Relaxed crystal structures

Ti8C4Bi (C2/m), relaxed in r2SCAN:
{"group": "C2/m", "cell": {"a": 14.824, "b": 3.138, "c": 10.098, "beta": 129.77}, "sites": [["Ti", "4i", 0.0387, 0, 0.7233], ["Ti", "4i", 0.2894, 0, 0.9261], ["Ti", "4i", 0.3316, 0, 0.6524], ["Ti", "4i", 0.369, 0, 0.4104], ["C", "4i", 0.1481, 0, 0.4646], ["C", "4i", 0.333, 0, 0.1696], ["Bi", "2a", 0, 0, 0]]}

Ti5B4C3 (P-3m1), relaxed in r2SCAN:
{"group": "P-3m1", "cell": {"a": 3.048, "c": 13.936}, "sites": [["Ti", "1a", 0, 0, 0], ["Ti", "2c", 0, 0, 0.2365], ["Ti", "2d", "1/3", "2/3", 0.4119], ["B", "2d", "1/3", "2/3", 0.1171], ["B", "2d", "1/3", "2/3", 0.8872], ["C", "2d", "1/3", "2/3", 0.6798], ["C", "1b", 0, 0, 0.5]]}

HfTi4B4C3 (P-3m1), relaxed in r2SCAN:
{"group": "P-3m1", "cell": {"a": 3.088, "c": 14.16}, "sites": [["Hf", "1a", 0, 0, 0], ["Ti", "2d", "1/3", "2/3", 0.1805], ["Ti", "2d", "1/3", "2/3", 0.4161], ["B", "2c", 0, 0, 0.2963], ["B", "2d", "1/3", "2/3", 0.6982], ["C", "2d", "1/3", "2/3", 0.9015], ["C", "1b", 0, 0, 0.5]]}

Ti4VB4C3 (P-3m1), relaxed in r2SCAN:
{"group": "P-3m1", "cell": {"a": 3.026, "c": 13.824}, "sites": [["V", "1a", 0, 0, 0], ["Ti", "2d", "1/3", "2/3", 0.1702], ["Ti", "2d", "1/3", "2/3", 0.4128], ["B", "2c", 0, 0, 0.2898], ["B", "2d", "1/3", "2/3", 0.7046], ["C", "2d", "1/3", "2/3", 0.9153], ["C", "1b", 0, 0, 0.5]]}

Ti5B4C3 (R-3m), relaxed in r2SCAN:
{"group": "R-3m", "cell": {"a": 3.048, "c": 41.849}, "sites": [["Ti", "3a", 0, 0, 0], ["Ti", "6c", 0, 0, 0.2754], ["Ti", "6c", 0, 0, 0.1951], ["B", "6c", 0, 0, 0.0982], ["B", "6c", 0, 0, 0.4316], ["C", "6c", 0, 0, 0.3633], ["C", "3b", 0, 0, 0.5]]}

Ti5B4C3 (Cmmm), relaxed in r2SCAN:
{"group": "Cmmm", "cell": {"a": 2.932, "b": 23.36, "c": 3.206}, "sites": [["Ti", "2b", 0.5, 0, 0], ["Ti", "4j", 0, 0.0863, 0.5], ["Ti", "4j", 0, 0.3058, 0.5], ["B", "4i", 0, 0.1558, 0], ["B", "4i", 0, 0.231, 0], ["C", "4i", 0, 0.3823, 0], ["C", "2d", 0, 0, 0.5]]}
